Relaxed crystal structures

CaCoF5 (C2/c), relaxed in r2SCAN+U:
{"group": "C2/c", "cell": {"a": 8.965, "b": 6.466, "c": 7.582, "beta": 115.09}, "sites": [["Ca", "4e", 0, 0.4537, 0.25], ["Co", "4a", 0, 0, 0], ["F", "4e", 0, 0.0823, 0.25], ["F", "8f", 0.0127, 0.2983, 0.9705], ["F", "8f", 0.2244, 0.0209, 0.6162]]}

Co3PdF12 (C2/c), relaxed in r2SCAN+U:
{"group": "C2/c", "cell": {"a": 10.837, "b": 9.824, "c": 7.285, "beta": 94.84}, "sites": [["Pd", "4c", 0.25, 0.25, 0], ["Co", "4d", 0.25, 0.25, 0.5], ["Co", "4a", 0, 0, 0], ["Co", "4b", 0, 0.5, 0], ["F", "8f", 0.2515, 0.177, 0.2496], ["F", "4e", 0, 0.066, 0.25], ["F", "4e", 0, 0.5614, 0.25], ["F", "8f", 0.418, 0.3482, 0.0713], ["F", "8f", 0.906, 0.3493, 0.06], ["F", "8f", 0.6601, 0.6001, 0.5601], ["F", "8f", 0.1564, 0.5928, 0.5749]]}

Co3PdF12 (P-1), relaxed in r2SCAN+U:
{"group": "P-1", "cell": {"a": 5.35, "b": 4.966, "c": 7.269, "alpha": 89.45, "beta": 95.24, "gamma": 89.86}, "sites": [["Pd", "1a", 0, 0, 0], ["Co", "1e", 0.5, 0.5, 0], ["Co", "1b", 0, 0, 0.5], ["Co", "1h", 0.5, 0.5, 0.5], ["F", "2i", -0.0078, 0.8524, 0.2459], ["F", "2i", 0.5002, 0.6193, 0.2602], ["F", "2i", 0.319, 0.1666, 0.0709], ["F", "2i", 0.1701, 0.6811, 0.9273], ["F", "2i", 0.6994, 0.1837, 0.4414], ["F", "2i", 0.8089, 0.6972, 0.5644]]}

Co3PdF12 (P-1), relaxed in r2SCAN+U:
{"group": "P-1", "cell": {"a": 4.935, "b": 4.98, "c": 9.448, "alpha": 75.12, "beta": 89.79, "gamma": 60.86}, "sites": [["Co", "1a", 0, 0, 0], ["Co", "2i", 0.2551, 0.4923, 0.7543], ["Pd", "1f", 0.5, 0, 0.5], ["F", "2i", 0.0094, 0.7404, 0.8787], ["F", "2i", 0.0862, 0.4079, 0.3687], ["F", "2i", 0.2465, 0.1163, 0.8795], ["F", "2i", 0.2466, 0.8826, 0.6328], ["F", "2i", 0.3773, 0.6335, 0.1283], ["F", "2i", 0.4744, 0.7531, 0.3752]]}

Co3MnF12 (P-1), relaxed in r2SCAN+U:
{"group": "P-1", "cell": {"a": 4.964, "b": 4.964, "c": 9.336, "alpha": 75.3, "beta": 90.28, "gamma": 61.2}, "sites": [["Co", "1a", 0, 0, 0], ["Co", "2i", 0.2611, 0.4895, 0.7513], ["Mn", "1f", 0.5, 0, 0.5], ["F", "2i", 0.0178, 0.7478, 0.8796], ["F", "2i", 0.0901, 0.3868, 0.3708], ["F", "2i", 0.254, 0.1225, 0.8773], ["F", "2i", 0.2717, 0.8731, 0.6277], ["F", "2i", 0.3726, 0.632, 0.1316], ["F", "2i", 0.4862, 0.7573, 0.3812]]}

Co3MnF12 (P-1), relaxed in HSE06:
{"group": "P-1", "cell": {"a": 5.18, "b": 5.2, "c": 9.296, "alpha": 74.13, "beta": 89.49, "gamma": 60.95}, "sites": [["Co", "1a", 0, 0, 0], ["Co", "2i", 0.2582, 0.4922, 0.7515], ["Mn", "1f", 0.5, 0, 0.5], ["F", "2i", 0.0575, 0.7311, 0.882], ["F", "2i", 0.0834, 0.3556, 0.3718], ["F", "2i", 0.2062, 0.1541, 0.8767], ["F", "2i", 0.3107, 0.8365, 0.6319], ["F", "2i", 0.3762, 0.68, 0.1318], ["F", "2i", 0.5216, 0.7588, 0.3823]]}

Co3MnF12 (P-1), relaxed in HSE06:
{"group": "P-1", "cell": {"a": 5.346, "b": 5.196, "c": 7.411, "alpha": 89.66, "beta": 91.92, "gamma": 90.11}, "sites": [["Mn", "1a", 0, 0, 0], ["Co", "1e", 0.5, 0.5, 0], ["Co", "1b", 0, 0, 0.5], ["Co", "1h", 0.5, 0.5, 0.5], ["F", "2i", 0.0014, 0.9078, 0.2373], ["F", "2i", 0.4986, 0.5825, 0.2607], ["F", "2i", 0.2806, 0.1846, 0.0417], ["F", "2i", 0.1862, 0.7218, 0.9529], ["F", "2i", 0.7106, 0.2073, 0.4557], ["F", "2i", 0.7998, 0.7203, 0.5412]]}
